Relaxed point defects in Al2GeTe (I-42d)

Each is one defect in a periodic cell, named by the atoms that it adds and removes. Nearby atoms may have rearranged, and its site needn't be the most stable one. Unless it was free, the lattice is the bulk crystal's, which may come from another functional.

Mg in place of one Al atom (Al63Ge32MgTe32, charge -1), relaxed in r2SCAN:
128
Lattice="11.9643 11.9643 0 -11.9643 11.9643 0 0 11.9643 11.9646" pbc="T T T"
Ge 0.009 5.973 0.005
Te -2.984 8.97 0
Te 2.997 8.973 0.003
Te 8.963 8.964 0.001
Ge 5.99 11.975 0.003
Te -2.987 14.955 0.002
Ge -5.972 17.967 0.014
Al -1.224 4.489 1.531
Al -4.733 7.466 1.5
Al 1.249 7.466 1.502
Al -7.207 10.465 1.504
Al -1.232 10.466 1.493
Al 4.753 10.471 1.493
Mg -10.657 13.461 1.504
Al -4.75 13.463 1.501
Al 1.243 13.462 1.497
Al 7.246 13.463 1.497
Al -7.21 16.459 1.484
Al -1.235 16.46 1.488
Al 4.753 16.455 1.492
Al -4.734 19.457 1.497
Al 1.245 19.459 1.493
Al -1.223 22.439 1.454
Te -3.002 5.989 2.989
Ge -5.97 8.96 2.979
Ge 0.01 8.971 2.991
Te -2.988 11.961 2.989
Te 2.993 11.963 2.992
Ge -5.983 14.964 3
Ge 0.003 14.964 2.988
Ge 5.993 14.958 2.986
Ge 11.943 14.997 3.03
Te -8.97 17.94 3.001
Te 2.992 17.947 2.987
Te -2.987 17.95 2.991
Ge -5.973 20.948 2.999
Ge 0.008 20.959 2.986
Te -2.973 23.937 2.99
Te 3.074 23.872 3.05
Al -1.496 7.731 4.484
Al -4.49 10.206 4.478
Al 1.499 10.21 4.491
Al -7.472 13.699 4.495
Al -1.492 13.718 4.486
Al 4.495 13.723 4.487
Al -10.507 16.199 4.503
Al -4.48 16.196 4.488
Al 1.501 16.199 4.485
Al 7.482 16.199 4.489
Al -7.477 19.701 4.484
Al -1.483 19.712 4.48
Al 4.49 19.705 4.486
Al -4.469 22.196 4.477
Al 1.519 22.184 4.484
Al -1.495 25.735 4.496
Ge -2.995 8.975 5.973
Te -5.97 11.957 5.989
Te 0.002 11.962 5.981
Ge -8.97 14.969 5.975
Ge -2.981 14.966 5.985
Ge 2.994 14.961 5.982
Ge 8.957 14.963 6.002
Te -5.973 17.948 5.986
Te 0.007 17.947 5.98
Te 5.983 17.946 5.982
Te 11.963 17.966 6.004
Ge -8.966 20.943 5.987
Ge -2.983 20.95 5.979
Ge 2.989 20.937 5.987
Te -5.976 23.93 5.985
Te 0.009 23.936 5.977
Al -1.758 10.462 7.476
Al -4.234 13.46 7.463
Al 1.756 13.463 7.482
Al -1.734 16.449 7.49
Al -7.734 16.451 7.48
Al 4.232 16.456 7.483
Al -10.219 19.445 7.473
Al -4.22 19.449 7.475
Al 1.761 19.443 7.475
Al 7.735 19.443 7.474
Al -7.738 22.446 7.484
Al -1.734 22.443 7.472
Al 4.232 22.43 7.48
Al -4.236 25.434 7.485
Al 1.758 25.43 7.467
Al -1.758 28.424 7.484
Te 11.959 20.915 8.949
Ge -3.011 11.965 8.951
Te 0.002 14.947 8.981
Te -5.976 14.956 8.971
Te 5.987 14.956 8.969
Ge -8.966 17.958 8.97
Ge -2.982 17.952 8.975
Ge 2.989 17.957 8.97
Ge 8.966 17.952 8.981
Te -5.98 20.939 8.971
Te 0.006 20.935 8.974
Te 5.98 20.932 8.974
Ge -8.978 23.931 8.985
Ge -2.984 23.932 8.966
Ge 2.996 23.938 8.97
Te 0.002 26.921 8.975
Al -1.5 13.155 10.456
Al -4.468 16.699 10.477
Al 1.52 16.705 10.474
Al -7.478 19.193 10.473
Al -1.481 19.18 10.476
Al 4.489 19.181 10.472
Al -10.512 22.691 10.456
Al -4.482 22.697 10.468
Al 1.504 22.692 10.467
Al 7.478 22.688 10.467
Al -7.478 25.19 10.467
Al -1.495 25.172 10.465
Al 4.495 25.168 10.467
Al -4.494 28.678 10.476
Al 1.499 28.681 10.465
Al -1.501 31.157 10.467
Te 3.069 15.012 11.913
Ge 11.943 23.906 11.927
Te -2.969 14.948 11.963
Ge -5.975 17.95 11.956
Te -8.969 20.947 11.958
Ge -5.984 23.934 11.96
Ge 0.003 23.934 11.961
Te 2.996 26.919 11.963
Ge 0.004 29.925 11.961

Mg in place of one Al atom (Al63Ge32MgTe32, atomic moments summing to 0.5 μB), relaxed in r2SCAN:
128
Lattice="11.9643 11.9643 0 -11.9643 11.9643 0 0 11.9643 11.9646" pbc="T T T"
Te -8.97 8.988 0.014
Te -2.985 8.968 0.005
Ge -5.972 11.964 0.01
Ge 5.967 11.972 0.001
Te -2.981 14.957 0.003
Te 2.993 14.958 0
Ge 0.005 17.959 0.004
Te -2.994 20.94 0.01
Al -1.258 4.505 1.495
Al -4.736 7.468 1.501
Al 1.239 7.467 1.492
Al -7.186 10.457 1.518
Al -1.233 10.469 1.487
Al 4.734 10.466 1.492
Mg -10.626 13.455 1.496
Al -4.734 13.463 1.501
Al 1.24 13.466 1.499
Al 7.203 13.464 1.5
Al -7.201 16.458 1.471
Al -1.238 16.458 1.491
Al 4.738 16.458 1.489
Al -4.745 19.451 1.505
Al 1.24 19.451 1.503
Al -1.279 22.422 1.556
Te 2.986 5.962 2.975
Ge -5.954 8.958 3
Ge 0.008 8.975 2.982
Ge 5.965 8.974 2.998
Te -2.982 11.966 2.99
Te 2.988 11.967 2.99
Te 8.936 11.968 3.012
Ge -5.977 14.967 2.986
Ge 0.002 14.968 2.991
Ge 5.976 14.971 2.996
Ge 11.862 14.951 2.992
Te -2.99 17.954 2.991
Te 2.989 17.951 2.993
Te 8.963 17.954 2.993
Ge 0.014 20.945 3.016
Te 3.066 23.858 3.046
Al -10.479 16.144 4.434
Al -1.478 7.725 4.485
Al -4.46 10.205 4.488
Al 1.495 10.214 4.482
Al -7.449 13.696 4.49
Al -1.495 13.723 4.485
Al 4.482 13.721 4.491
Al -4.487 16.205 4.481
Al 1.495 16.203 4.488
Al 7.475 16.202 4.493
Al -7.497 19.685 4.485
Al -1.498 19.705 4.497
Al 4.494 19.702 4.492
Al -4.512 22.178 4.499
Al 1.519 22.179 4.508
Al -1.539 25.699 4.52
Ge -2.967 8.97 5.986
Ge 2.977 8.971 5.983
Te -5.956 11.95 5.99
Te 0.005 11.967 5.982
Te 5.967 11.963 5.997
Ge -8.973 14.946 5.956
Ge -2.991 14.971 5.978
Ge 2.988 14.968 5.989
Ge 8.939 14.967 6.016
Te -11.955 17.924 5.965
Te -5.983 17.948 5.983
Te 5.986 17.95 5.989
Te 0.002 17.951 5.987
Ge 3 20.934 5.997
Ge -2.997 20.955 5.984
Te -0.005 23.93 5.978
Al -1.736 10.47 7.483
Al -4.236 13.475 7.466
Al 1.755 13.457 7.478
Al -7.754 16.456 7.461
Al -1.757 16.463 7.479
Al 4.235 16.458 7.485
Al -10.232 19.433 7.467
Al 1.755 19.447 7.476
Al 7.744 19.444 7.476
Al -4.234 19.451 7.473
Al -7.747 22.425 7.487
Al -1.75 22.443 7.482
Al 4.238 22.434 7.485
Al -4.242 25.423 7.494
Al 1.749 25.423 7.46
Al -1.743 28.423 7.477
Ge -3.003 11.963 8.961
Te -5.999 14.961 8.958
Te 0.003 14.968 8.968
Te 5.995 14.965 8.97
Ge -8.982 17.954 8.968
Ge -2.997 17.961 8.973
Ge 2.996 17.965 8.966
Te -11.96 20.944 8.981
Te -5.987 20.942 8.974
Te -0.002 20.939 8.97
Te 5.992 20.942 8.974
Ge -8.958 23.944 8.986
Ge -2.987 23.933 8.984
Ge 2.988 23.936 8.964
Te 0.003 26.92 8.968
Ge -2.975 29.924 8.974
Al -1.549 13.283 10.437
Al -4.512 16.724 10.454
Al 1.517 16.722 10.465
Al -7.492 19.201 10.463
Al -1.494 19.191 10.466
Al 4.494 19.195 10.465
Al -10.452 22.705 10.482
Al -4.479 22.688 10.478
Al 1.499 22.69 10.464
Al 7.474 22.697 10.481
Al -7.442 25.185 10.464
Al -1.489 25.174 10.47
Al 4.479 25.173 10.461
Al -4.469 28.678 10.468
Al 1.493 28.675 10.468
Al -1.489 31.164 10.476
Te 3.063 15.001 11.889
Ge 11.8 23.855 11.883
Ge -0.001 17.944 11.953
Ge -5.999 17.964 11.959
Ge 5.999 17.965 11.956
Te 2.992 20.935 11.961
Ge 0.009 23.936 11.962
Te 8.94 26.943 11.963

P in place of one Te atom (Al24Ge12PTe11, charge +1), loosely relaxed in r2SCAN:
48
Lattice="2.9911 -8.9732 -5.9823 2.9911 8.9732 -5.9823 8.9732 -2.9911 5.9823" pbc="T T T"
Ge 6.013 -0.015 -11.936
Ge 5.933 -2.907 -8.943
Ge 6.237 2.699 -8.667
Al 7.297 -1.402 -7.524
Al 4.529 -4.257 -7.448
Al 4.212 1.654 -7.332
P 6.236 0.682 -6.728
Ge 8.772 -2.857 -6.093
Te 6.02 -6.004 -5.981
Ge 2.952 -3.203 -5.877
Te 11.976 -0.073 -5.935
Te 6.021 5.977 -5.943
Al 7.557 1.497 -4.808
Al 4.386 -7.588 -4.475
Al 13.652 -4.494 -4.514
Al 7.74 -4.447 -4.519
Al 10.121 -1.53 -4.529
Al 4.156 4.555 -4.474
Al 3.972 -1.74 -4.229
Ge 8.814 0.037 -3.175
Te 5.928 3.003 -3.106
Te 6.152 -9.02 -3.03
Ge 8.989 -5.962 -3.021
Te 5.966 -3.026 -2.962
Te 11.871 -3.03 -2.991
Ge 2.99 0.074 -2.984
Ge 9.03 5.953 -2.95
Te 12.03 2.919 -2.9
Al 10.251 1.283 -1.58
Al 7.337 4.831 -1.566
Al 10.514 -10.726 -1.466
Al 7.536 -7.211 -1.5
Al 1.547 -1.257 -1.452
Al 7.492 -1.229 -1.541
Al 4.552 1.253 -1.505
Al 10.435 -4.833 -1.402
Al 4.622 -4.732 -1.326
Te 8.856 3.077 -0.06
Te 8.987 -2.99 0.003
Ge 6.04 0.001 -0.022
Ge 11.785 0.134 -0.011
Ge 6.149 -5.973 0.086
Al 4.872 -1.535 1.473
Al 10.678 -1.466 1.487
Al 7.242 1.512 1.484
Al 7.34 -4.503 1.582
Al 10.69 -7.742 1.698
Te 8.973 0.024 3.013

Zn in place of one Al atom (Al23Ge12Te12Zn, charge +1), loosely relaxed in r2SCAN:
48
Lattice="2.9911 -8.9732 -5.9823 2.9911 8.9732 -5.9823 8.9732 -2.9911 5.9823" pbc="T T T"
Ge 5.978 -2.972 -8.97
Ge 5.934 2.984 -8.951
Te 8.978 0.011 -8.943
Al 4.529 -4.259 -7.471
Al 7.496 -1.736 -7.493
Al 4.472 1.709 -7.468
Te 5.988 -5.979 -5.958
Ge 3.016 -2.984 -5.993
Ge 8.977 -2.988 -5.982
Te 5.985 -0.003 -5.977
Ge 14.914 -2.957 -5.936
Zn 4.265 -7.522 -4.518
Al 7.739 -4.495 -4.509
Al 13.68 -4.482 -4.485
Al 4.245 -1.503 -4.482
Al 10.207 -1.486 -4.498
Al 7.722 1.513 -4.491
Al 4.24 4.502 -4.494
Ge 8.974 -5.986 -2.993
Te 5.992 -3 -2.99
Te 11.94 -2.99 -2.986
Ge 3.015 0.03 -2.983
Ge 8.969 0.008 -2.998
Te 5.981 3.006 -3.002
Ge 8.962 5.971 -3.002
Al 10.448 -10.732 -1.522
Al 7.492 -7.247 -1.509
Al 4.501 -4.754 -1.513
Al 10.459 -4.744 -1.502
Al 1.515 -1.185 -1.489
Al 7.481 -1.247 -1.502
Al 4.495 1.278 -1.479
Al 10.459 1.266 -1.517
Al 7.469 4.739 -1.502
Te 8.98 -8.983 -0.005
Ge 6.004 -5.996 -0.003
Te 2.984 -2.983 -0.008
Te 8.979 -2.991 -0.001
Ge 5.996 0 0.001
Ge 11.954 0.027 0.004
Te 8.966 2.993 -0.006
Al 10.732 -7.484 1.44
Al 7.227 -4.485 1.472
Al 4.719 -1.464 1.494
Al 10.718 -1.491 1.489
Al 7.227 1.484 1.504
Te 8.997 -5.958 3.006
Te 8.985 -0.008 3.005

Zn in place of one Al atom (Al23Ge12Te12Zn, atomic moments summing to 0.5 μB), loosely relaxed in r2SCAN:
48
Lattice="2.9911 -8.9732 -5.9823 2.9911 8.9732 -5.9823 8.9732 -2.9911 5.9823" pbc="T T T"
Ge 5.983 -2.976 -8.973
Te 8.976 0.009 -8.959
Ge 5.945 2.987 -8.961
Al 4.524 -4.246 -7.468
Al 7.503 -1.738 -7.491
Al 4.476 1.728 -7.465
Te 5.987 -5.974 -5.973
Ge 3.012 -2.985 -5.993
Ge 8.978 -2.987 -5.983
Ge 14.926 -2.958 -5.954
Te 5.986 -0.004 -5.982
Zn 4.236 -7.493 -4.507
Al 7.738 -4.497 -4.508
Al 13.704 -4.481 -4.487
Al 4.239 -1.497 -4.48
Al 10.215 -1.491 -4.491
Al 7.729 1.505 -4.488
Al 4.234 4.501 -4.489
Ge 8.974 -5.985 -2.996
Te 5.99 -2.997 -2.996
Te 11.952 -2.993 -2.988
Ge 3.009 0.021 -2.987
Ge 8.972 0.004 -2.999
Te 5.982 3.001 -3.001
Al 10.457 -10.737 -1.515
Al 7.483 -7.246 -1.509
Al 4.496 -4.753 -1.507
Al 10.465 -4.748 -1.498
Al 1.505 -1.192 -1.482
Al 7.477 -1.241 -1.497
Al 4.487 1.274 -1.478
Al 10.463 1.255 -1.507
Al 7.475 4.742 -1.497
Te 8.979 -8.981 -0.009
Ge 5.997 -5.995 -0.01
Te 2.985 -2.986 -0.012
Te 8.977 -2.991 -0.005
Ge 5.985 0.001 -0.002
Ge 11.955 0.018 0.001
Te 8.97 2.989 -0.005
Al 10.731 -7.479 1.459
Al 7.221 -4.488 1.479
Al 4.723 -1.471 1.505
Al 10.722 -1.491 1.497
Al 7.224 1.487 1.501
Te 8.989 -5.964 3
Ge 5.974 -3 2.976
Te 8.981 -0.002 2.996

Co in place of one Al atom (Al23CoGe12Te12, atomic moments summing to 1.9 μB), loosely relaxed in r2SCAN:
48
Lattice="2.9911 -8.9732 -5.9823 2.9911 8.9732 -5.9823 8.9732 -2.9911 5.9823" pbc="T T T"
Ge 5.955 2.812 -9.112
Ge 5.986 -2.987 -8.973
Al 4.508 -4.244 -7.466
Al 7.492 -1.74 -7.492
Al 4.472 1.692 -7.484
Te 5.948 -6.007 -5.962
Ge 8.964 -2.994 -5.987
Te 5.971 -0.02 -5.973
Te 11.92 0.001 -5.987
Ge 3.014 3.013 -6.003
Ge 2.982 -8.797 -5.83
Co 4.405 -7.486 -4.481
Al 7.719 -4.506 -4.511
Al 4.21 -1.505 -4.469
Al 10.188 -1.502 -4.477
Al 7.721 1.497 -4.491
Al 4.245 4.51 -4.497
Al 13.711 -4.446 -4.436
Te 5.963 -8.969 -3.023
Ge 8.957 -5.994 -3.004
Te 5.972 -3.007 -3.006
Te 11.907 -3.014 -2.968
Ge 3.001 0.038 -2.987
Ge 8.969 0.013 -2.991
Te 5.99 3.016 -3.001
Al 4.495 -4.836 -1.586
Al 10.463 -10.684 -1.488
Al 7.461 -7.25 -1.522
Al 10.428 -4.764 -1.481
Al 7.471 -1.237 -1.497
Al 4.497 1.283 -1.491
Al 10.481 1.263 -1.507
Al 7.484 4.749 -1.486
Al 1.525 -1.126 -1.411
Ge 5.985 -5.994 -0.015
Ge 11.965 -5.982 -0.009
Te 2.999 -3.01 -0.046
Te 8.967 -2.985 -0.001
Ge 5.986 0.015 -0.01
Te 9.002 3.014 -0.005
Al 10.721 -7.504 1.453
Al 7.224 -4.489 1.488
Al 4.749 -1.486 1.493
Al 10.733 -1.474 1.483
Al 7.233 1.507 1.489
Te 9.01 -5.935 3.04
Ge 5.998 -2.995 3
Te 8.978 0.017 2.983

Co in place of one Al atom (Al23CoGe12Te12, charge +2, atomic moments summing to 1.8 μB), loosely relaxed in r2SCAN:
48
Lattice="2.9911 -8.9732 -5.9823 2.9911 8.9732 -5.9823 8.9732 -2.9911 5.9823" pbc="T T T"
Ge 5.958 2.844 -9.076
Ge 6.006 -3.013 -8.963
Te 8.9 -0.013 -9.022
Al 4.498 -4.239 -7.484
Al 7.488 -1.757 -7.488
Al 4.495 1.666 -7.469
Te 5.893 -6.017 -5.958
Ge 8.962 -3.023 -5.965
Te 5.993 -0.03 -5.964
Te 11.915 0.009 -5.965
Ge 3.024 3.007 -5.998
Ge 2.988 -8.84 -5.87
Co 4.354 -7.478 -4.482
Al 7.666 -4.51 -4.51
Al 4.212 -1.502 -4.486
Al 10.194 -1.523 -4.475
Al 7.727 1.499 -4.498
Al 4.268 4.497 -4.511
Al 13.727 -4.457 -4.419
Ge 8.944 -5.993 -3.008
Te 5.956 -2.995 -2.993
Te 11.928 -3.014 -2.957
Ge 2.999 0.034 -2.988
Ge 8.973 0.016 -2.978
Te 6.003 3.016 -2.986
Al 4.489 -4.798 -1.564
Al 10.473 -10.617 -1.499
Al 7.439 -7.261 -1.543
Al 10.417 -4.759 -1.492
Al 7.476 -1.24 -1.503
Al 4.478 1.291 -1.505
Al 10.502 1.265 -1.521
Al 7.505 4.74 -1.483
Al 1.539 -1.175 -1.447
Ge 5.984 -5.991 -0.012
Ge 11.96 -5.983 -0.007
Te 3.019 -2.994 -0.029
Te 8.966 -2.982 0.007
Ge 5.977 0.031 -0.004
Te 9.033 3.01 0.008
Al 10.714 -7.486 1.453
Al 7.228 -4.488 1.483
Al 4.749 -1.47 1.493
Al 10.734 -1.479 1.469
Al 7.248 1.521 1.47
Te 9.022 -5.934 3.027
Ge 6.012 -2.977 3.022
Te 8.987 0.037 2.969

Co in place of one Al atom (Al23CoGe12Te12, charge -2, atomic moments summing to 1.9 μB), loosely relaxed in r2SCAN:
48
Lattice="2.9911 -8.9732 -5.9823 2.9911 8.9732 -5.9823 8.9732 -2.9911 5.9823" pbc="T T T"
Ge 5.981 -2.961 -8.979
Al 7.532 -1.709 -7.525
Al 4.508 1.812 -7.474
Al 4.546 -4.248 -7.45
Te 5.962 -6.017 -5.962
Ge 2.998 -3.013 -5.982
Ge 8.978 -2.976 -5.988
Te 5.987 -0.001 -5.99
Ge 3.074 -8.847 -5.919
Co 4.352 -7.408 -4.478
Al 7.717 -4.514 -4.545
Al 13.787 -4.422 -4.535
Al 4.229 -1.5 -4.485
Al 10.244 -1.49 -4.503
Al 7.738 1.499 -4.5
Al 4.225 4.522 -4.501
Te 5.937 -8.911 -3.043
Ge 3.035 -6.052 -3.016
Ge 8.961 -5.986 -3.003
Te 5.965 -3.027 -2.995
Te 11.982 -2.981 -2.985
Ge 2.982 -0.013 -2.978
Ge 8.962 -0.022 -3.001
Te 5.979 2.994 -3.013
Te 11.948 2.965 -3.018
Al 10.491 -10.803 -1.473
Al 7.455 -7.278 -1.529
Al 4.401 -4.776 -1.489
Al 10.484 -4.759 -1.511
Al 7.453 -1.263 -1.502
Al 1.418 -1.189 -1.466
Al 10.446 1.241 -1.502
Al 4.447 1.273 -1.467
Al 7.481 4.746 -1.503
Te 9.008 -8.979 -0.013
Ge 5.977 -5.989 -0.038
Te 8.976 -3.003 -0.001
Te 2.975 -2.928 0.008
Ge 5.962 -0.013 -0.002
Ge 11.939 0.008 0.008
Te 8.972 2.996 0.006
Al 10.763 -7.517 1.543
Al 7.203 -4.518 1.491
Al 10.717 -1.483 1.526
Al 7.221 1.483 1.49
Al 4.696 -1.453 1.558
Ge 5.981 -2.995 2.968
Te 8.965 0.002 3.013

Co in place of one Al atom (Al23CoGe12Te12, charge -4, atomic moments summing to 1.9 μB), loosely relaxed in r2SCAN:
48
Lattice="2.9911 -8.9732 -5.9823 2.9911 8.9732 -5.9823 8.9732 -2.9911 5.9823" pbc="T T T"
Ge 5.978 -2.958 -8.968
Al 7.515 -1.718 -7.506
Al 4.555 1.859 -7.513
Al 4.532 -4.207 -7.442
Te 5.995 -5.962 -5.954
Ge 8.988 -2.962 -5.992
Te 5.969 0.003 -5.982
Ge 3.003 3.007 -6
Ge 2.996 -8.88 -5.915
Co 4.421 -7.531 -4.589
Al 7.752 -4.474 -4.518
Al 13.755 -4.453 -4.509
Al 4.202 -1.507 -4.474
Al 10.223 -1.486 -4.485
Al 7.749 1.494 -4.491
Al 4.2 4.531 -4.497
Ge 3.119 -6.152 -3.137
Te 5.969 -8.919 -3.004
Ge 8.955 -5.982 -2.995
Te 5.956 -3.02 -2.989
Te 11.968 -2.988 -2.976
Ge 2.978 -0.003 -2.976
Ge 8.957 -0.017 -2.988
Te 5.979 3.007 -3.009
Te 11.948 2.975 -3.007
Al 10.467 -10.786 -1.489
Al 7.455 -7.25 -1.505
Al 4.345 -4.815 -1.506
Al 10.473 -4.772 -1.501
Al 1.419 -1.169 -1.462
Al 7.448 -1.245 -1.498
Al 10.453 1.227 -1.499
Al 4.448 1.272 -1.472
Al 7.488 4.765 -1.494
Te 8.994 -8.964 0.001
Ge 5.946 -5.982 -0.037
Ge 11.947 -6.005 0.015
Te 8.978 -2.999 0.008
Te 2.976 -2.937 0.025
Ge 5.958 -0.003 -0.004
Te 8.963 2.985 0.013
Al 7.184 -4.524 1.48
Al 10.76 -1.47 1.502
Al 7.193 1.484 1.497
Al 10.785 -7.53 1.566
Al 4.725 -1.453 1.552
Ge 5.987 -3.003 2.969
Te 8.982 0.017 3.003

Co in place of one Al atom (Al23CoGe12Te12, charge -3, atomic moments summing to 1.7 μB), loosely relaxed in r2SCAN:
48
Lattice="2.9911 -8.9732 -5.9823 2.9911 8.9732 -5.9823 8.9732 -2.9911 5.9823" pbc="T T T"
Ge 5.983 -2.958 -8.969
Al 7.523 -1.706 -7.514
Al 4.554 1.847 -7.517
Al 4.541 -4.216 -7.439
Ge 2.985 -3.009 -5.966
Ge 8.995 -2.952 -5.994
Te 5.979 0.006 -5.988
Ge 3.007 3.009 -6
Ge 3.002 -8.88 -5.931
Te 5.994 -5.966 -5.944
Co 4.415 -7.536 -4.58
Al 7.753 -4.473 -4.528
Al 13.761 -4.444 -4.507
Al 4.22 -1.501 -4.475
Al 10.24 -1.475 -4.492
Al 7.748 1.496 -4.492
Al 4.217 4.534 -4.501
Ge 3.128 -6.142 -3.121
Te 5.982 -8.917 -3.007
Ge 8.963 -5.975 -2.998
Te 5.969 -3.019 -2.991
Te 11.969 -2.985 -2.979
Ge 2.986 0.002 -2.974
Ge 8.968 -0.01 -2.987
Te 5.983 3.009 -3.009
Te 11.965 2.968 -3.01
Al 10.469 -10.77 -1.493
Al 7.461 -7.249 -1.51
Al 4.365 -4.798 -1.505
Al 10.479 -4.762 -1.499
Al 1.428 -1.18 -1.464
Al 7.455 -1.246 -1.5
Al 10.461 1.244 -1.498
Al 4.453 1.284 -1.467
Al 7.491 4.759 -1.492
Te 9.005 -8.954 -0.004
Ge 5.958 -5.979 -0.034
Te 8.976 -2.999 0.007
Te 2.983 -2.931 0.021
Ge 5.963 -0.004 -0.004
Te 8.969 2.99 0.018
Al 7.202 -4.526 1.49
Al 10.754 -1.472 1.501
Al 7.205 1.487 1.495
Al 10.794 -7.534 1.563
Al 4.725 -1.456 1.554
Ge 5.991 -3.004 2.97
Te 8.988 0.021 3.002

Co in place of one Al atom (Al23CoGe12Te12, charge -1, atomic moments summing to 2.5 μB), loosely relaxed in r2SCAN:
48
Lattice="2.9911 -8.9732 -5.9823 2.9911 8.9732 -5.9823 8.9732 -2.9911 5.9823" pbc="T T T"
Ge 5.975 -2.981 -8.974
Al 4.506 -4.237 -7.459
Al 7.497 -1.735 -7.5
Al 4.502 1.766 -7.492
Te 5.958 -5.995 -5.968
Ge 8.969 -2.985 -5.986
Te 5.976 -0.007 -5.982
Te 11.949 -0.002 -5.994
Ge 2.999 3.004 -5.991
Ge 3.047 -8.841 -5.882
Co 4.393 -7.474 -4.477
Al 7.714 -4.5 -4.515
Al 13.746 -4.441 -4.493
Al 4.219 -1.499 -4.479
Al 10.215 -1.497 -4.485
Al 7.726 1.499 -4.491
Al 4.233 4.514 -4.495
Ge 3.032 -6.109 -3.09
Te 5.969 -8.965 -3.017
Ge 8.96 -5.985 -3.002
Te 5.968 -3.004 -2.994
Te 11.948 -2.996 -2.979
Ge 2.985 0.005 -2.983
Ge 8.971 0.004 -2.994
Te 5.978 3.006 -2.997
Al 10.488 -10.742 -1.474
Al 7.456 -7.249 -1.518
Al 4.43 -4.79 -1.537
Al 10.454 -4.75 -1.496
Al 1.457 -1.18 -1.452
Al 7.466 -1.242 -1.503
Al 4.468 1.27 -1.48
Al 10.468 1.253 -1.499
Al 7.482 4.749 -1.493
Ge 5.966 -5.982 -0.025
Ge 11.955 -5.986 -0.001
Te 2.989 -2.978 -0.021
Te 8.968 -2.987 -0.003
Ge 5.977 0.004 -0.006
Te 8.983 3.004 -0.002
Al 10.743 -7.512 1.506
Al 7.215 -4.503 1.486
Al 4.735 -1.482 1.516
Al 10.731 -1.481 1.499
Al 7.226 1.499 1.49
Te 8.979 -5.976 2.995
Ge 5.996 -2.997 2.991
Te 8.971 0.01 2.991

Co in place of one Al atom (Al23CoGe12Te12, charge +1, atomic moments summing to 1.3 μB), relaxed in r2SCAN:
48
Lattice="2.9911 -8.9732 -5.9823 2.9911 8.9732 -5.9823 8.9732 -2.9911 5.9823" pbc="T T T"
Ge 5.953 2.836 -9.078
Ge 6 -3.01 -8.977
Te 8.896 -0.014 -9.022
Al 4.499 -4.234 -7.48
Al 7.489 -1.768 -7.486
Al 4.487 1.671 -7.464
Te 5.89 -6.008 -5.971
Ge 8.961 -3.018 -5.978
Te 5.99 -0.031 -5.973
Te 11.924 0.005 -5.979
Ge 3.014 3.004 -6.006
Ge 2.976 -8.842 -5.876
Co 4.356 -7.482 -4.486
Al 7.677 -4.512 -4.506
Al 4.204 -1.501 -4.485
Al 10.196 -1.521 -4.479
Al 7.724 1.493 -4.491
Al 4.258 4.491 -4.505
Al 13.723 -4.464 -4.419
Ge 8.941 -5.989 -3.011
Te 5.954 -2.996 -3.003
Te 11.928 -3.011 -2.969
Ge 2.999 0.036 -2.993
Ge 8.977 0.004 -2.998
Te 5.999 3.01 -2.999
Al 4.487 -4.798 -1.569
Al 10.47 -10.629 -1.51
Al 7.442 -7.257 -1.545
Al 10.418 -4.761 -1.488
Al 1.532 -1.171 -1.453
Al 7.473 -1.23 -1.502
Al 4.472 1.29 -1.491
Al 10.493 1.256 -1.521
Al 7.495 4.736 -1.478
Ge 5.976 -5.997 -0.02
Ge 11.961 -5.975 -0.024
Te 3.009 -2.997 -0.033
Te 8.962 -2.982 0.002
Ge 5.977 0.027 -0.019
Te 9.022 3.006 -0.001
Al 10.735 -7.493 1.436
Al 7.221 -4.49 1.475
Al 4.748 -1.464 1.485
Al 10.729 -1.477 1.479
Al 7.226 1.521 1.475
Te 9.02 -5.942 3.017
Ge 5.998 -2.985 3.01
Te 8.975 0.037 2.97

Cr in place of one Al atom (Al23CrGe12Te12, charge +3, atomic moments summing to 2.2 μB), loosely relaxed in r2SCAN:
48
Lattice="2.9911 -8.9732 -5.9823 2.9911 8.9732 -5.9823 8.9732 -2.9911 5.9823" pbc="T T T"
Ge 5.998 -3.009 -8.969
Te 8.981 -0.061 -8.968
Al 4.455 -4.238 -7.517
Al 7.444 -1.76 -7.468
Al 4.472 1.681 -7.501
Te 5.952 -5.988 -5.978
Ge 8.96 -3.026 -5.962
Te 5.973 -0.013 -5.974
Te 11.912 -0.001 -5.966
Ge 3.019 3.019 -6.004
Ge 3.042 -8.894 -5.912
Al 7.692 -4.497 -4.483
Al 13.709 -4.452 -4.459
Al 4.224 -1.507 -4.492
Al 10.179 -1.51 -4.484
Al 7.715 1.512 -4.514
Al 4.264 4.502 -4.521
Cr 4.357 -7.454 -4.413
Ge 2.954 -5.988 -3.038
Ge 8.961 -6.01 -2.993
Te 5.976 -2.985 -2.99
Te 11.924 -3.011 -2.975
Ge 2.996 0.01 -2.991
Ge 8.949 0.032 -2.973
Te 5.978 3.011 -2.985
Al 10.476 -10.668 -1.482
Al 7.461 -7.243 -1.504
Al 10.427 -4.751 -1.502
Al 4.485 -4.738 -1.523
Al 7.491 -1.262 -1.508
Al 1.528 -1.218 -1.473
Al 4.499 1.248 -1.527
Al 10.476 1.276 -1.525
Al 7.487 4.736 -1.511
Ge 5.976 -5.97 -0.007
Ge 11.958 -5.988 0.004
Te 3.014 -2.985 -0.011
Te 8.978 -2.99 0.005
Ge 5.999 0.022 0.008
Te 9.008 3.019 0.003
Al 10.647 -7.453 1.458
Al 7.242 -4.489 1.482
Al 4.777 -1.514 1.476
Al 10.751 -1.49 1.453
Al 7.273 1.504 1.471
Te 8.986 -5.947 3.019
Ge 6.015 -2.993 3.02
Te 8.991 0.003 2.967
